Relaxed surfaces of Ca3Ag4I10 (C2/m)

Miller indices refer to the conventional cell with roughly a = 7.9 Å, b = 22.9 Å, c = 7.7 Å, beta = 110.3°. A slab's termination, or an adsorbate's site, needn't be the most stable one. Unless it was free, the lattice is the bulk crystal's, which may come from another functional.

A (001) slab (8 Ag, 6 Ca and 20 I atoms), relaxed in r2SCAN:
34
Lattice="7.9484 0 0 3.9742 11.5127 0 0 0 25.9405" pbc="T T F"
I 3.977 0 7.602
I 7.895 2.236 7.58
I 3.921 9.277 7.58
I 4.027 4.553 7.675
I 8.001 6.959 7.675
Ag 9.261 4.559 8.366
Ag 5.287 6.954 8.366
Ca 1.313 0 9.298
Ca 5.31 2.269 9.345
Ca 9.284 9.243 9.345
I 6.666 0 11.082
I 2.755 2.095 11.173
I 6.729 9.418 11.173
I 6.562 4.463 11.313
Ag 9.378 4.51 11.334
I 2.588 7.05 11.313
Ag 5.403 7.003 11.334
Ag 6.546 4.51 14.606
I 9.361 4.463 14.627
Ag 2.572 7.003 14.606
I 5.387 7.05 14.627
I 5.22 2.095 14.768
I 9.194 9.418 14.768
I 1.309 0 14.858
Ca 6.662 0 16.643
Ca 2.665 2.269 16.596
Ca 6.639 9.243 16.596
Ag 6.662 4.559 17.575
Ag 2.688 6.954 17.575
I 3.998 0 18.338
I 3.948 4.553 18.265
I 7.922 6.959 18.265
I 8.029 2.236 18.36
I 4.054 9.277 18.36
